Relaxed surfaces of GaNbV2 (Fm-3m)

Miller indices refer to the conventional cell with roughly a = 6.3 Å. A slab's termination, or an adsorbate's site, needn't be the most stable one. Unless it was free, the lattice is the bulk crystal's, which may come from another functional.

A (110) slab (6 Ga, 6 Nb and 12 V atoms), relaxed in r2SCAN:
24
Lattice="4.4158 0 0 0 6.2449 0 0 0 25.8195" pbc="T T F"
Ga 0 0 7.39
V 2.208 1.581 7.431
Nb 0 3.122 7.395
V 2.208 4.664 7.431
Nb 2.208 0 9.581
V 0 1.582 9.576
Ga 2.208 3.122 9.624
V 0 4.662 9.576
Ga 0 0 11.783
V 2.208 1.566 11.816
Nb 0 3.122 11.817
V 2.208 4.679 11.816
Nb 2.208 0 14.002
V 0 1.556 14.004
Ga 2.208 3.122 14.037
V 0 4.688 14.004
Ga 0 0 16.196
V 2.208 1.54 16.244
Nb 0 3.122 16.238
V 2.208 4.705 16.244
Nb 2.208 0 18.425
V 0 1.542 18.389
Ga 2.208 3.122 18.429
V 0 4.703 18.389

A (100) slab (5 Ga, 5 Nb and 10 V atoms), relaxed in r2SCAN with the first 8 atoms held:
20
Lattice="4.4158 0 0 0 4.4158 0 0 0 28.831" pbc="T T F"
Ga 0 0 12.074
Nb 2.208 2.208 12.074
V 2.208 0 13.635
V 0 2.208 13.635
Nb 0 0 15.196
Ga 2.208 2.208 15.196
V 2.208 0 16.757
V 0 2.208 16.757
V 2.208 0 7.418
V 0 2.208 7.418
Nb 0 0 8.935
Ga 2.208 2.208 8.97
V 2.208 0 10.516
V 0 2.208 10.516
Nb 2.208 2.208 18.268
Ga 0 0 18.354
V 2.208 0 19.897
V 0 2.208 19.897
Nb 0 0 21.306
Ga 2.208 2.208 21.291

A (210) slab (16 Ga, 16 Nb and 32 V atoms), relaxed in r2SCAN:
64
Lattice="6.2449 0 0 0 13.964 0 0 0 25.9512" pbc="T T F"
V 1.586 2.262 7.527
V 4.66 2.261 7.528
Ga 0.001 0.065 8.045
Nb 3.122 0.107 8.128
Ga 3.122 6.99 8.227
Nb 0.001 7.207 8.274
V 1.57 4.874 8.761
V 4.675 4.875 8.761
V 1.561 11.901 8.783
V 4.685 11.901 8.784
Nb 3.123 9.64 9.367
Ga 0.001 9.779 9.424
Nb 0 2.78 9.539
Ga 3.123 2.826 9.593
V 1.585 0.684 10.162
V 4.661 0.684 10.162
V 1.549 7.698 10.21
V 4.697 7.698 10.21
Ga 0 5.597 10.858
Nb 3.123 5.577 10.898
Nb 0 12.55 10.853
Ga 3.123 12.558 10.87
V 1.585 10.452 11.527
V 4.661 10.453 11.527
V 1.548 3.509 11.621
V 4.697 3.509 11.621
Ga 0 1.373 12.256
Nb 3.123 1.391 12.273
Nb 0 8.387 12.318
Ga 3.123 8.375 12.317
V 1.553 6.288 12.976
V 4.693 6.288 12.976
V 1.571 13.262 12.975
V 4.675 13.262 12.975
Ga 0 11.175 13.634
Nb 3.123 11.162 13.633
Nb 0 4.195 13.678
Ga 3.123 4.212 13.696
V 1.575 2.076 14.331
V 4.671 2.076 14.331
V 1.538 9.097 14.424
V 4.707 9.097 14.424
Nb 0 0.008 15.053
Ga 0 6.992 15.081
Nb 3.123 7 15.098
Ga 3.123 13.952 15.093
V 1.574 11.851 15.741
V 4.672 11.851 15.741
V 1.539 4.902 15.789
V 4.707 4.902 15.789
Ga 0 2.759 16.358
Nb 3.123 2.806 16.412
Ga 3.123 9.77 16.527
Nb 0 9.909 16.584
V 1.553 0.711 17.19
V 4.693 0.711 17.19
V 1.562 7.648 17.167
V 4.684 7.648 17.168
Nb 3.123 12.342 17.677
Ga 0 12.56 17.724
Nb -0.001 5.479 17.824
Ga 3.124 5.52 17.906
V 1.538 3.324 18.423
V 4.708 3.324 18.424

A (331) slab (16 Ga, 16 Nb and 32 V atoms), relaxed in r2SCAN:
64
Lattice="4.4158 0 0 0 19.248 0 0 0 26.2414" pbc="T T F"
Nb 0 2.954 7.582
V 2.208 1.411 7.854
V 0 11.101 7.936
Ga 0 19.205 8.114
Ga 2.208 9.519 8.174
V 0 8.085 8.534
V 2.208 17.726 8.52
Nb 2.208 6.59 8.792
Nb 0 16.184 8.834
V 2.208 14.683 9.194
V 0 5.114 9.267
Ga 2.208 3.558 9.471
Ga 0 13.208 9.54
V 0 2.055 9.841
V 2.208 11.67 9.78
Nb 2.208 0.473 10.281
Nb 0 10.142 10.251
V 2.208 8.556 10.646
V 0 18.193 10.621
Ga 0 7.102 11.022
Ga 2.208 16.697 10.98
V 2.208 5.562 11.272
V 0 15.199 11.304
Nb 0 4.05 11.704
Nb 2.208 13.657 11.662
V 2.208 2.534 12.067
V 0 12.155 12.085
Ga 0 1.006 12.395
Ga 2.208 10.632 12.382
V 2.208 18.74 12.749
V 0 9.121 12.774
Nb 2.208 7.602 13.121
Nb 0 17.217 13.121
V 0 6.079 13.493
V 2.208 15.698 13.468
Ga 2.208 4.564 13.848
Ga 0 14.186 13.861
V 0 3.036 14.176
V 2.208 12.664 14.157
Nb 2.208 1.52 14.538
Nb 0 11.162 14.581
V 2.208 9.62 14.938
V 0 0.008 14.97
Ga 2.208 17.716 15.221
Ga 0 8.121 15.262
V 2.208 6.626 15.622
V 0 16.262 15.597
Nb 0 5.097 15.962
Nb 2.208 14.677 15.992
V 2.208 3.515 16.401
V 0 13.149 16.462
Ga 2.208 11.61 16.702
Ga 0 2.013 16.771
V 2.208 0.457 16.975
V 0 10.136 17.049
Nb 2.208 8.635 17.408
Nb 0 18.229 17.451
V 0 7.092 17.723
V 2.208 16.734 17.708
Ga 2.208 5.613 18.129
Ga 0 15.299 18.069
V 2.208 13.718 18.307
V 0 4.159 18.388
Nb 2.208 2.616 18.66
